Relaxed point defects in ZrSnNi (F-43m)

Each is one defect in a periodic cell, named by the atoms that it adds and removes. Nearby atoms may have rearranged, and its site needn't be the most stable one. Unless it was free, the lattice is the bulk crystal's, which may come from another functional.

One Zr vacancy (Ni16Sn16Zr15, charge -2, atomic moments summing to 1.6 μB), relaxed in r2SCAN+rVV10:
47
Lattice="-6.0943 6.0943 -6.0943 6.0943 6.0943 -6.0943 -6.0943 -6.0943 -6.0943" pbc="T T T"
Zr -6.091 3.063 -15.244
Ni -7.617 1.527 -13.712
Ni -4.566 4.571 -13.718
Ni -1.52 7.612 -13.707
Sn -9.241 0.004 -12.188
Zr -6.108 0.003 -12.188
Sn -2.989 0.005 -12.187
Sn -6.092 3.049 -12.19
Zr -3.035 3.038 -12.19
Sn -3.045 6.092 -12.186
Ni -7.618 -1.52 -10.665
Ni -4.578 1.524 -10.667
Ni -1.525 4.567 -10.662
Ni -10.607 1.575 -10.615
Zr -9.151 0.012 -9.15
Zr -3.035 0.003 -9.154
Sn 0.001 0.004 -9.241
Zr 0.015 3.042 -9.151
Zr -6.092 -3.052 -9.128
Sn -6.092 0.001 -9.142
Sn -3.046 3.049 -9.143
Sn -9.128 3.056 -9.134
Zr -6.108 3.057 -9.136
Sn -6.09 6.097 -9.1
Zr -3.052 6.104 -9.128
Sn -0.002 6.098 -9.14
Ni -4.566 -1.527 -7.621
Ni -1.525 1.529 -7.624
Ni -4.567 4.564 -7.627
Ni 1.518 4.579 -7.613
Ni 4.548 7.621 -7.637
Sn -6.093 -3.151 -6.093
Zr -3.057 -3.053 -6.084
Zr -6.092 -0.019 -6.094
Sn -3.046 0.005 -6.1
Zr 0.003 0.004 -6.112
Sn -6.09 3.088 -6.095
Zr -3.052 3.063 -6.087
Sn -0.002 3.052 -6.093
Zr 3.055 3.057 -6.109
Ni -1.52 -1.515 -4.579
Ni -4.569 1.521 -4.571
Ni 1.526 1.527 -4.575
Ni 4.553 4.559 -4.575
Sn 3.047 3.049 -3.051
Zr -3.04 -0.011 -3.042
Sn -3.048 3.046 -3.049

One Zr vacancy (Ni16Sn16Zr15, charge +1, atomic moments summing to 0.9 μB), relaxed in r2SCAN+rVV10:
47
Lattice="-6.0943 6.0943 -6.0943 6.0943 6.0943 -6.0943 -6.0943 -6.0943 -6.0943" pbc="T T T"
Zr -6.061 3.056 -15.237
Zr -3.052 6.068 -15.239
Ni -7.609 1.547 -13.73
Ni -4.548 4.554 -13.713
Ni -1.539 7.612 -13.726
Zr -6.099 0.004 -12.187
Sn -3.037 0.005 -12.187
Zr -3.041 3.043 -12.151
Sn -6.091 3.051 -12.189
Sn -3.047 6.094 -12.187
Ni -10.706 1.481 -10.711
Ni -7.61 -1.539 -10.644
Ni -4.583 1.544 -10.647
Ni -1.543 4.573 -10.642
Sn -0.005 -0.003 -9.167
Sn -9.165 3.015 -9.176
Sn -6.087 6.093 -9.152
Zr -6.061 -3.046 -9.135
Sn -6.091 0.001 -9.141
Zr -3.04 0.041 -9.148
Zr -0.019 3.049 -9.143
Zr -6.139 3.053 -9.139
Sn -3.07 3.076 -9.115
Zr -3.049 6.146 -9.135
Sn 0 6.097 -9.14
Sn 3.071 9.109 -9.113
Ni -4.548 -1.522 -7.638
Ni -1.542 1.549 -7.619
Ni -4.623 4.624 -7.568
Ni 1.516 4.558 -7.634
Sn -6.099 -3.068 -6.099
Zr -3.052 -3.048 -6.124
Zr -6.093 -0.009 -6.094
Sn -3.047 0.005 -6.098
Zr 0.002 0.004 -6.106
Sn -6.087 3.041 -6.098
Sn -0.001 3.052 -6.094
Zr 3.053 3.053 -6.143
Sn -3.073 6.089 -6.102
Zr -3.048 3.056 -6.047
Ni -1.54 -1.534 -4.579
Ni -4.552 1.521 -4.552
Ni 1.542 1.545 -4.577
Ni 4.617 4.62 -4.631
Sn 3.071 3.078 -3.082
Zr -3.041 -0.045 -3.043
Ni -1.476 1.466 -1.477

One Zr vacancy (Ni16Sn16Zr15, charge -1, atomic moments summing to 2.4 μB), relaxed in r2SCAN+rVV10:
47
Lattice="-6.0943 6.0943 -6.0943 6.0943 6.0943 -6.0943 -6.0943 -6.0943 -6.0943" pbc="T T T"
Ni -4.561 4.564 -13.711
Sn -2.992 0.002 -12.189
Sn -6.094 3.047 -12.189
Zr -3.039 3.04 -12.174
Sn -3.047 6.097 -12.19
Ni -4.577 1.53 -10.661
Ni -1.533 4.574 -10.659
Zr -9.149 -0.016 -9.153
Zr -3.039 0.018 -9.152
Sn 0 0.001 -9.181
Zr -6.079 -3.052 -9.136
Sn -6.094 0.002 -9.144
Zr -0.014 3.043 -9.148
Zr -6.108 3.056 -9.135
Sn -3.057 3.06 -9.131
Zr -3.054 6.112 -9.133
Sn 0.001 6.096 -9.142
Zr 0.015 9.15 -9.149
Ni -4.561 -1.52 -7.627
Ni -7.627 1.523 -7.628
Ni -1.533 1.532 -7.617
Ni -4.578 4.583 -7.609
Ni 1.517 4.566 -7.625
Ni -1.516 7.624 -7.625
Sn -6.094 -3.083 -6.096
Zr -3.055 -3.055 -6.114
Zr -6.094 0.001 -6.097
Sn -3.047 0.002 -6.095
Zr 0.001 0.001 -6.096
Sn 0.001 3.05 -6.095
Sn -6.093 3.086 -6.096
Zr -3.054 3.058 -6.08
Zr 3.056 3.059 -6.113
Sn -3.101 6.095 -6.097
Zr 0 6.095 -6.096
Ni -4.582 -4.583 -4.586
Ni -1.533 -1.531 -4.575
Ni -4.561 1.523 -4.565
Ni 1.533 1.533 -4.574
Ni -1.516 4.566 -4.567
Ni 4.581 4.584 -4.584
Sn -3.059 -3.06 -3.063
Sn 3.059 3.061 -3.062
Zr -3.038 -0.016 -3.038
Sn 0.001 0.001 -3.011
Sn -3.035 3.035 -3.036
Ni -1.513 1.513 -1.513

One Zr vacancy (Ni16Sn16Zr15, charge -3, atomic moments summing to 0.8 μB), relaxed in r2SCAN+rVV10:
47
Lattice="-6.0943 6.0943 -6.0943 6.0943 6.0943 -6.0943 -6.0943 -6.0943 -6.0943" pbc="T T T"
Zr -6.103 3.062 -15.244
Zr -3.06 6.109 -15.246
Ni -7.611 1.516 -13.702
Ni -4.576 4.58 -13.717
Ni -1.519 7.616 -13.703
Sn -9.227 0.003 -12.189
Zr -6.078 0.003 -12.188
Sn -2.908 0.004 -12.188
Sn -6.092 3.048 -12.187
Zr -3.037 3.031 -12.212
Sn -3.049 6.092 -12.186
Zr -0.003 6.079 -12.189
Ni -7.611 -1.51 -10.676
Ni -4.569 1.521 -10.67
Ni -1.523 4.564 -10.667
Ni -10.599 1.58 -10.612
Ni -1.579 10.602 -10.613
Sn -0.002 0.002 -9.266
Zr -3.036 -0.02 -9.16
Zr 0.019 3.038 -9.155
Zr -6.104 -3.051 -9.13
Sn -6.092 0.004 -9.143
Sn -3.041 3.041 -9.149
Zr -6.1 3.062 -9.131
Zr -3.056 6.099 -9.128
Sn -0.002 6.095 -9.141
Zr 3.056 6.108 -9.129
Sn -3.063 9.124 -9.128
Ni -4.576 -1.526 -7.612
Ni -1.522 1.525 -7.627
Ni -4.551 4.557 -7.633
Ni 1.528 4.58 -7.611
Sn -6.097 -3.17 -6.095
Zr -3.059 -3.054 -6.082
Sn -3.048 0.005 -6.101
Zr -0.003 0.003 -6.11
Sn -6.094 3.116 -6.094
Zr -3.056 3.063 -6.092
Sn -0.002 3.051 -6.097
Zr 3.056 3.062 -6.085
Ni -1.519 -1.512 -4.575
Ni -4.578 1.521 -4.581
Ni 1.516 1.517 -4.576
Sn -3.063 3.064 -3.066
Sn -3.03 -3.031 -3.034
Sn 0.001 0.004 -2.976
Ni -1.58 1.581 -1.59

One Sn vacancy (Ni16Sn15Zr16, charge -4), relaxed in r2SCAN+rVV10:
47
Lattice="-6.0943 6.0943 -6.0943 6.0943 6.0943 -6.0943 -6.0943 -6.0943 -6.0943" pbc="T T T"
Ni -7.627 1.534 -13.702
Ni -4.559 4.586 -13.727
Ni -1.48 7.559 -13.659
Zr -6.129 0.035 -12.158
Sn -3.072 0.013 -12.18
Zr -3.046 3.048 -12.194
Sn -6.085 3.07 -12.198
Sn -3.023 6.082 -12.179
Zr -9.14 3.047 -12.029
Ni -7.628 -1.509 -10.659
Ni -10.706 1.465 -10.727
Ni -4.598 1.539 -10.654
Ni -1.496 4.555 -10.653
Sn -0.008 -0.006 -9.166
Sn -6.087 6.099 -9.167
Sn -6.085 -0.005 -9.124
Zr -3.046 0.001 -9.145
Zr -9.14 0.164 -9.145
Zr -6.286 3.046 -9.147
Sn -3.047 3.047 -9.145
Zr 0.191 3.048 -9.145
Zr -3.047 6.093 -9.145
Sn -0.007 6.099 -9.123
Zr 0 9.142 -9.147
Ni -4.558 -1.534 -7.607
Ni -1.495 1.54 -7.638
Ni -4.599 4.554 -7.639
Ni 1.479 4.628 -7.564
Zr 3.046 3.047 -6.266
Sn -6.101 -3.067 -6.103
Zr -6.059 -0.034 -6.064
Sn -3.022 0.015 -6.111
Zr 0.035 0.034 -6.133
Sn -6.087 3.027 -6.093
Zr -3.047 3.048 -6.102
Sn -0.008 3.07 -6.094
Sn -3.071 6.081 -6.113
Ni -1.481 -1.466 -4.634
Ni -4.561 1.508 -4.565
Ni 1.532 1.533 -4.591
Ni 4.56 4.561 -4.591
Zr -3.048 -0.167 -3.051
Sn -3.047 3.046 -3.051
Zr 0 3.048 -3.052
Sn 3.047 3.047 -3.052
Ni -1.532 1.508 -1.537
Zr -0.034 -0.034 -0.037

One Sn vacancy (Ni16Sn15Zr16, charge -1, atomic moments summing to 1.8 μB), relaxed in r2SCAN+rVV10:
47
Lattice="-6.0943 6.0943 -6.0943 6.0943 6.0943 -6.0943 -6.0943 -6.0943 -6.0943" pbc="T T T"
Ni -7.624 1.531 -13.709
Ni -4.564 4.578 -13.724
Ni -1.487 7.575 -13.674
Zr -6.096 0.004 -12.189
Sn -3.043 0.008 -12.185
Sn -6.087 3.043 -12.196
Zr -3.047 3.047 -12.191
Sn -3.051 6.087 -12.185
Ni -7.624 -1.516 -10.662
Ni -10.701 1.48 -10.712
Ni -4.581 1.533 -10.66
Ni -1.513 4.561 -10.66
Ni -1.529 10.658 -10.677
Sn -6.087 -0.003 -9.15
Zr -3.047 0.002 -9.146
Sn -0.006 -0.003 -9.142
Zr -9.141 0.083 -9.146
Zr -6.192 3.047 -9.146
Sn -3.047 3.047 -9.146
Zr 0.097 3.048 -9.146
Sn -6.088 6.098 -9.142
Zr -3.047 6.091 -9.145
Sn -0.006 6.099 -9.149
Zr 0 9.142 -9.146
Ni -4.564 -1.532 -7.614
Ni -1.513 1.533 -7.632
Ni -4.581 4.561 -7.633
Ni 1.487 4.613 -7.58
Zr 3.047 3.047 -6.181
Sn -6.1 -3.043 -6.102
Zr -6.092 -0.005 -6.095
Sn -3.051 0.008 -6.106
Zr 0.002 0.004 -6.103
Zr -3.047 3.048 -6.102
Sn -0.006 3.043 -6.094
Sn -6.088 3.051 -6.094
Zr -6.097 6.089 -6.104
Sn -3.043 6.087 -6.106
Zr -3.047 -3.047 -6.015
Ni -1.487 -1.481 -4.618
Ni -4.565 1.516 -4.568
Ni 1.529 1.53 -4.583
Zr -3.047 -0.082 -3.051
Sn -3.047 3.047 -3.052
Zr 0 3.047 -3.052
Sn 3.047 3.047 -3.052
Ni -1.529 1.516 -1.535

One interstitial Ni atom (Ni17Sn16Zr16, charge +3, atomic moments summing to 1.3 μB), relaxed in r2SCAN+rVV10:
49
Lattice="-6.0943 6.0943 -6.0943 6.0943 6.0943 -6.0943 -6.0943 -6.0943 -6.0943" pbc="T T T"
Sn -6.069 6.065 -15.216
Ni -1.522 1.52 -13.672
Ni -4.575 4.576 -13.721
Zr -6.106 0.008 -12.18
Zr -9.136 3.044 -12.185
Sn -6.098 3.049 -12.192
Zr -3.102 3.094 -12.236
Sn -3.043 6.097 -12.192
Zr -0.004 6.103 -12.186
Zr -3.045 9.126 -12.186
Ni -1.522 -1.485 -10.668
Ni -4.53 1.522 -10.666
Ni -1.524 1.52 -10.669
Ni 1.482 1.522 -10.666
Ni -1.522 4.529 -10.667
Ni -7.617 4.569 -10.667
Ni -4.569 7.617 -10.667
Sn -6.093 6.092 -9.152
Zr -9.136 0.003 -9.143
Sn -6.098 -0.004 -9.139
Zr -3.102 -0.048 -9.094
Sn -9.129 3.045 -9.142
Zr -6.105 3.04 -9.147
Sn -3.058 3.067 -9.12
Zr 0.051 3.094 -9.094
Zr -3.045 6.11 -9.144
Sn 0.003 6.097 -9.142
Sn -3.042 9.134 -9.142
Zr -0.004 9.13 -9.143
Ni -1.522 1.521 -7.659
Ni -4.575 -1.534 -7.612
Ni -7.617 1.521 -7.619
Ni -4.561 4.559 -7.629
Ni 1.531 4.576 -7.611
Ni -1.522 7.617 -7.617
Sn -6.069 -3.028 -6.124
Sn -3.043 -0.004 -6.091
Zr -0.004 0.001 -6.084
Sn -6.093 3.035 -6.096
Zr -3.045 3.044 -6.077
Sn 0.002 3.046 -6.091
Zr -6.044 6.04 -6.147
Sn -3.034 6.09 -6.098
Sn 3.032 6.067 -6.121
Ni -4.569 1.52 -4.571
Ni -1.522 4.571 -4.57
Zr -3.045 0.002 -3.061
Sn -3.042 3.045 -3.054
Zr -0.003 3.045 -3.059

Zr in place of one Ni atom (Ni15Sn16Zr17, charge +4), relaxed in r2SCAN+rVV10:
48
Lattice="-6.0943 6.0943 -6.0943 6.0943 6.0943 -6.0943 -6.0943 -6.0943 -6.0943" pbc="T T T"
Zr -2.934 5.961 -15.11
Ni -4.567 4.544 -13.693
Sn -0.078 3.115 -12.261
Sn -3.063 0.011 -12.18
Sn -6.077 3.034 -12.179
Zr -3.08 3.054 -12.2
Sn -3.065 6.105 -12.17
Zr -0.017 6.114 -12.198
Zr -3.026 9.148 -12.172
Zr -10.664 1.522 -10.669
Ni -4.57 1.522 -10.669
Ni -7.589 4.595 -10.677
Ni -1.551 4.594 -10.661
Ni -4.57 7.616 -10.671
Ni -1.549 10.638 -10.676
Sn -6.076 0.012 -9.156
Sn -3.065 3.033 -9.159
Sn -6.075 6.105 -9.17
Zr -3.03 6.088 -9.167
Sn 0.021 6.118 -9.157
Sn 3.028 9.114 -9.156
Sn -0.078 -0.07 -9.076
Zr -3.08 -0.009 -9.137
Sn -9.062 3.113 -9.078
Zr -6.06 3.054 -9.137
Zr -0.018 9.12 -9.138
Zr -0.115 3.178 -9.012
Ni -4.567 -1.502 -7.646
Ni -7.589 1.515 -7.596
Ni -1.551 1.53 -7.597
Ni -4.574 4.546 -7.646
Ni 1.522 4.593 -7.598
Ni -1.497 7.624 -7.648
Zr -2.934 -2.921 -6.229
Zr -6.204 5.965 -6.226
Sn -2.967 6.022 -6.168
Sn -3.064 0.021 -6.086
Zr -0.017 -0.008 -6.078
Sn -6.075 3.023 -6.086
Zr -3.03 3.025 -6.104
Sn 0.021 3.035 -6.074
Zr 0.033 6.086 -6.104
Ni -4.57 1.521 -4.575
Ni -1.497 4.543 -4.566
Sn 3.028 3.035 -3.077
Zr -0.017 3.052 -3.071
Zr -3.026 0.018 -3.043
Ni -1.549 1.514 -1.553

Zr in place of one Ni atom (Ni15Sn16Zr17, charge -2, atomic moments summing to 1.4 μB), loosely relaxed in r2SCAN+rVV10:
48
Lattice="-6.0943 6.0943 -6.0943 6.0943 6.0943 -6.0943 -6.0943 -6.0943 -6.0943" pbc="T T T"
Zr -3.019 6.036 -15.185
Ni -4.572 4.529 -13.667
Sn -0.113 3.177 -12.294
Sn -3.019 0.008 -12.187
Sn -6.088 3.034 -12.182
Zr -3.062 3.049 -12.19
Zr -6.089 6.091 -12.16
Sn -3.053 6.103 -12.173
Sn -0.003 9.121 -12.188
Ni -4.566 1.522 -10.667
Ni -1.565 4.619 -10.662
Ni -4.57 7.617 -10.665
Ni -1.548 10.625 -10.674
Sn -6.093 0.008 -9.156
Sn 0.001 6.109 -9.153
Sn -3.046 9.137 -9.17
Zr -3.053 -0.002 -9.146
Zr -6.09 3.045 -9.148
Sn -3.047 3.042 -9.149
Sn -9.092 3.078 -9.111
Zr -0.028 3.101 -9.084
Zr -3.062 6.095 -9.148
Zr 3.035 6.088 -9.146
Zr 0.013 9.131 -9.145
Sn -0.092 -0.086 -9.029
Ni -4.567 -1.471 -7.669
Ni -4.568 4.526 -7.655
Ni -1.483 7.622 -7.659
Ni -7.6 1.525 -7.602
Ni -1.56 1.528 -7.577
Ni 1.539 4.6 -7.59
Zr -2.998 -2.98 -6.164
Sn -2.918 6.017 -6.173
Zr -6.09 0.027 -6.099
Sn -3.053 0.023 -6.089
Zr -3.056 3.041 -6.094
Sn 0.002 3.037 -6.08
Zr 3.033 3.043 -6.102
Zr -6.05 6.036 -6.095
Zr 0.037 6.087 -6.103
Zr -4.65 -4.621 -4.658
Ni -1.5 -1.501 -4.568
Ni -4.567 1.525 -4.569
Ni -1.484 4.533 -4.569
Sn -3.044 3.025 -3.052
Zr 0.013 3.047 -3.064
Sn -0.005 0.007 -3.043
Ni -1.552 1.523 -1.558

Zr in place of one Ni atom (Ni15Sn16Zr17, charge -1, atomic moments summing to 0.7 μB), loosely relaxed in r2SCAN+rVV10:
48
Lattice="-6.0943 6.0943 -6.0943 6.0943 6.0943 -6.0943 -6.0943 -6.0943 -6.0943" pbc="T T T"
Sn -6.128 6.056 -15.202
Zr -3.048 6.078 -15.224
Sn -2.971 9.195 -15.152
Ni -4.576 4.553 -13.7
Ni -1.5 7.612 -13.686
Sn -0.197 3.214 -12.357
Sn -3.045 0.006 -12.182
Sn -6.064 3.04 -12.185
Zr -3.093 3.049 -12.194
Zr -9.015 3.07 -12.212
Zr -6.082 6.096 -12.185
Sn -3.048 6.099 -12.183
Zr -3.047 9.136 -12.167
Zr -0.034 12.061 -12.208
Ni -4.57 1.513 -10.66
Ni -7.574 4.594 -10.667
Ni -4.565 7.608 -10.664
Ni -1.54 10.625 -10.66
Ni -1.564 4.609 -10.649
Sn -3.045 3.036 -9.153
Sn -6.099 -0.003 -9.142
Zr -3.051 -0.01 -9.137
Zr -6.08 3.038 -9.141
Sn -6.087 6.095 -9.142
Zr -3.048 6.091 -9.145
Sn 0.008 6.092 -9.146
Sn -3.052 9.133 -9.141
Zr 0.011 9.133 -9.148
Zr -0.033 3.063 -9.023
Ni -4.564 -1.486 -7.659
Ni -1.54 1.513 -7.585
Ni -4.569 4.517 -7.648
Ni 1.528 4.595 -7.571
Ni -1.48 7.615 -7.647
Sn -2.966 6.003 -6.156
Zr -6.09 0.031 -6.09
Sn -3.051 -0.003 -6.091
Sn -6.087 3.011 -6.093
Zr -3.046 3.02 -6.095
Sn 0.008 3.041 -6.065
Zr 0.016 6.087 -6.091
Zr -4.625 -4.416 -4.741
Ni -4.564 1.519 -4.566
Ni -1.498 4.538 -4.571
Sn -3.047 3.037 -3.055
Zr 0.005 3.039 -3.082
Zr -3.048 -0.002 -3.05
Ni -1.564 1.502 -1.565

Zr in place of one Sn atom (Ni16Sn15Zr17, charge +4, atomic moments summing to 1.2 μB), loosely relaxed in r2SCAN+rVV10:
48
Lattice="-6.0943 6.0943 -6.0943 6.0943 6.0943 -6.0943 -6.0943 -6.0943 -6.0943" pbc="T T T"
Zr -3.055 5.983 -15.239
Ni -4.596 4.557 -13.698
Sn -9.108 0.008 -12.184
Sn -6.107 3.002 -12.186
Zr -3.047 3.046 -12.183
Sn -0.005 3.076 -12.189
Sn -3.084 6.1 -12.197
Zr -0.035 6.113 -12.216
Sn -0.012 9.184 -12.196
Ni -1.513 -1.512 -10.657
Ni -4.553 1.51 -10.683
Ni -1.535 4.58 -10.68
Ni 1.499 7.631 -10.687
Ni -10.587 1.591 -10.602
Sn -6.107 0.007 -9.191
Sn -0.006 6.093 -9.177
Zr -3.047 0.01 -9.146
Sn -0.005 0.003 -9.117
Zr -9.1 3.047 -9.149
Zr -5.95 3.048 -9.144
Sn -3.03 3.047 -9.146
Zr -0.077 3.048 -9.144
Zr -3.046 6.085 -9.144
Zr 3.04 6.208 -9.145
Zr -0.002 9.142 -9.143
Ni -7.685 1.59 -7.688
Ni 1.603 4.502 -7.691
Ni -7.608 -4.559 -7.611
Ni -4.596 -1.506 -7.636
Ni -1.534 1.513 -7.613
Ni -4.553 4.585 -7.608
Ni -1.513 7.606 -7.634
Zr -3.055 -3.047 -6.211
Zr -6.078 -6.073 -6.077
Sn -3.084 -0.004 -6.093
Zr -0.035 -0.023 -6.079
Zr -3.046 3.049 -6.108
Sn -0.006 3.016 -6.099
Zr 0.019 6.069 -6.124
Sn 3.081 6.088 -6.105
Zr 3.04 3.048 -5.986
Ni 1.498 1.505 -4.562
Ni -1.513 4.559 -4.587
Ni -1.59 -1.589 -4.509
Sn -3.051 3.048 -3.052
Zr -0.002 3.049 -3.05
Sn 3.043 3.047 -3.052
Sn -0.012 -0.004 -3.009

Ni in place of one Sn atom (Ni17Sn15Zr16, charge -2, atomic moments summing to 1.7 μB), loosely relaxed in r2SCAN+rVV10:
48
Lattice="-6.0943 6.0943 -6.0943 6.0943 6.0943 -6.0943 -6.0943 -6.0943 -6.0943" pbc="T T T"
Zr -6.101 3.041 -15.224
Zr -3.056 6.202 -15.22
Ni -7.629 1.52 -13.694
Ni -4.575 4.572 -13.706
Ni -1.517 7.603 -13.699
Zr -6.118 0.003 -12.168
Sn -3.068 0.001 -12.171
Sn -6.097 3.046 -12.178
Zr -3.055 3.041 -12.181
Sn -0.013 3.032 -12.182
Zr -6.088 6.098 -12.194
Sn -3.046 6.087 -12.173
Zr 0.005 6.074 -12.169
Sn 0.002 9.124 -12.172
Ni -7.63 -1.522 -10.652
Ni -4.59 1.522 -10.65
Ni 1.511 1.522 -10.651
Ni -7.611 4.567 -10.664
Ni -1.522 4.561 -10.653
Ni 1.519 7.595 -10.652
Ni -9.168 3 -9.171
Zr -6.103 -3.053 -9.131
Sn -6.096 -0.005 -9.127
Zr -3.054 -0.008 -9.131
Sn -0.013 -0.01 -9.14
Sn -3.058 3.041 -9.131
Zr 0.096 3.043 -9.129
Zr -6.225 3.052 -9.12
Zr 3.048 5.938 -9.122
Zr -3.054 6.089 -9.131
Sn -0.009 6.092 -9.126
Sn 3.04 9.121 -9.131
Ni -4.575 -1.534 -7.601
Ni -1.522 1.52 -7.611
Ni -4.589 4.561 -7.612
Ni 1.497 4.572 -7.6
Ni 4.561 7.594 -7.611
Zr 3.048 3.051 -6.234
Sn -3.046 0 -6.085
Zr -3.054 3.041 -6.082
Sn -0.009 3.047 -6.08
Sn -3.065 6.085 -6.087
Zr 6.073 6.074 -6.098
Zr -3.056 -3.047 -5.971
Ni 1.519 1.52 -4.577
Ni 4.562 4.562 -4.577
Sn 3.04 3.041 -3.052
Sn 0.002 0.001 -3.048

Ni in place of one Sn atom (Ni17Sn15Zr16, charge -3, atomic moments summing to 0.9 μB), relaxed in r2SCAN+rVV10:
48
Lattice="-6.0943 6.0943 -6.0943 6.0943 6.0943 -6.0943 -6.0943 -6.0943 -6.0943" pbc="T T T"
Sn -3.054 3.039 -15.226
Zr -3.052 6.3 -15.23
Ni -7.63 1.517 -13.693
Ni -4.569 4.586 -13.713
Ni -1.488 7.595 -13.666
Zr -6.129 0.01 -12.155
Sn -3.078 0 -12.172
Zr -3.055 3.039 -12.185
Sn -0.017 3.027 -12.189
Sn -6.091 3.054 -12.189
Zr -6.075 6.104 -12.205
Sn -3.034 6.081 -12.174
Zr 0.019 6.069 -12.155
Sn 0.003 9.119 -12.17
Zr -9.144 3.035 -12.022
Ni 1.472 1.503 -10.692
Ni -7.582 4.578 -10.695
Ni -1.52 4.558 -10.651
Ni -4.572 7.615 -10.67
Ni -7.634 -1.509 -10.649
Ni -4.592 1.522 -10.649
Ni 1.525 7.586 -10.647
Sn -0.011 -0.01 -9.152
Sn -6.097 6.089 -9.153
Sn -6.097 -0.009 -9.112
Zr -3.055 -0.011 -9.132
Zr -6.245 3.04 -9.133
Sn -3.056 3.039 -9.132
Zr 0.122 3.039 -9.131
Ni 3.03 3.04 -9.139
Zr 3.045 5.872 -9.127
Zr -3.056 6.088 -9.133
Sn -0.01 6.088 -9.114
Zr -0.003 9.133 -9.133
Ni -4.572 -1.536 -7.597
Ni -1.52 1.52 -7.614
Ni -4.592 4.556 -7.617
Ni 1.47 4.577 -7.573
Ni 4.555 7.587 -7.617
Zr 3.042 3.044 -6.246
Sn -3.035 -0.002 -6.09
Zr -3.055 3.039 -6.081
Sn -0.017 3.054 -6.076
Sn -3.078 6.08 -6.093
Zr 6.06 6.069 -6.11
Ni 4.558 4.561 -4.575
Zr -0.012 3.039 -3.039
Sn 3.04 3.04 -3.039

One interstitial Zr atom (Ni36Sn36Zr37, charge +4), relaxed in r2SCAN+rVV10:
109
Lattice="0 -6.0943 12.1886 12.1886 0 6.0943 -6.0943 12.1886 0" pbc="T T T"
Sn -3.049 6.095 0.04
Ni 1.522 1.527 1.515
Ni -1.519 4.571 1.524
Sn 0.002 0.002 3.005
Zr 3.06 0.002 3.036
Zr 0.004 3.044 3.003
Sn 3.047 3.047 3.045
Zr 3.031 6.094 3.047
Sn 0.001 12.185 3.049
Zr -3.046 6.103 3.057
Sn -0.012 6.097 3.069
Sn -3.041 9.138 3.063
Zr -0.003 9.144 3.068
Ni 1.543 -1.534 4.556
Ni -1.519 1.526 4.618
Ni 4.577 1.528 4.57
Ni 1.54 4.59 4.555
Ni -1.522 7.627 4.588
Ni 4.562 7.616 4.57
Ni 1.525 10.665 4.572
Zr 0.12 -0.111 5.981
Sn 0.082 3.142 6.007
Sn 3.092 0.013 6.095
Zr 6.117 0.003 6.093
Sn 9.15 -0.005 6.069
Zr 3.091 3.045 6.097
Sn 6.109 3.04 6.098
Zr 9.15 3.035 6.083
Sn -3.045 6.134 6.105
Zr 0.003 6.143 6.106
Sn 3.046 6.097 6.098
Zr 6.083 6.094 6.102
Zr 3.049 9.14 6.094
Sn 6.09 9.137 6.093
Zr -3.034 9.153 6.103
Sn 0.005 9.167 6.104
Ni 4.579 -1.506 7.625
Zr -1.522 1.52 7.616
Ni 1.475 1.526 7.617
Ni 7.636 1.523 7.611
Ni -1.525 4.529 7.623
Ni 4.574 4.568 7.615
Ni -4.57 7.62 7.623
Ni 1.525 7.629 7.62
Ni 7.62 7.621 7.622
Ni 4.573 10.666 7.61
Zr 0.002 -3.093 9.134
Sn 3.051 -3.027 9.14
Zr 6.097 -3.032 9.142
Zr 3.092 0.009 9.14
Sn 6.117 0.011 9.139
Zr 9.157 -0.001 9.095
Sn 3.084 3.048 9.139
Zr 6.105 3.047 9.132
Sn 9.152 3.044 9.104
Zr -3.045 6.14 9.145
Sn -0.005 6.14 9.14
Zr 3.055 6.106 9.141
Sn 6.089 6.098 9.135
Sn 3.052 9.141 9.137
Zr 6.097 9.133 9.131
Sn 0.085 -0.088 9.229
Sn -3.139 3.136 9.224
Zr 0.106 3.162 9.253
Ni 7.602 -1.54 10.646
Ni -1.529 1.522 10.617
Ni 1.54 -1.539 10.682
Ni 4.57 1.519 10.665
Ni -4.59 4.587 10.682
Ni 1.532 4.588 10.68
Ni 7.605 4.585 10.651
Ni -1.528 7.629 10.664
Ni 4.571 7.614 10.666
Sn 9.056 -0.09 12.1
Zr 9.033 3.161 12.081
Sn -0.003 -3.051 12.17
Zr 3.05 -3.051 12.191
Zr 9.142 -3.095 12.186
Sn 6.09 -3.049 12.19
Zr -0.008 0.001 12.233
Sn 3.026 0.002 12.192
Zr 6.05 -0.003 12.192
Zr -3.046 3.044 12.231
Sn -0.016 3.046 12.231
Zr 3.035 3.041 12.2
Sn 6.055 3.035 12.19
Sn -3.048 6.096 12.189
Zr -0.003 6.105 12.2
Sn 3.049 6.08 12.195
Zr 6.086 6.085 12.188
Sn 6.092 9.104 12.188
Ni 7.616 -4.576 13.71
Ni 4.562 -1.521 13.708
Ni 10.667 -1.477 13.71
Ni 1.506 1.52 13.719
Ni 7.665 1.52 13.71
Ni -1.529 4.572 13.717
Ni 4.563 4.554 13.713
Zr 6.086 -3.06 15.233
Sn 9.143 -3.089 15.222
Sn 6.05 -0.003 15.233
Sn 3.022 3.038 15.24
Zr 6.048 3.033 15.235
Zr 3.046 6.073 15.231
Sn 6.09 6.071 15.224
Zr 9.028 -0.116 15.349
Ni 10.67 -4.578 16.743
Ni 7.603 -1.541 16.772
Zr 6.094 6.093 18.267
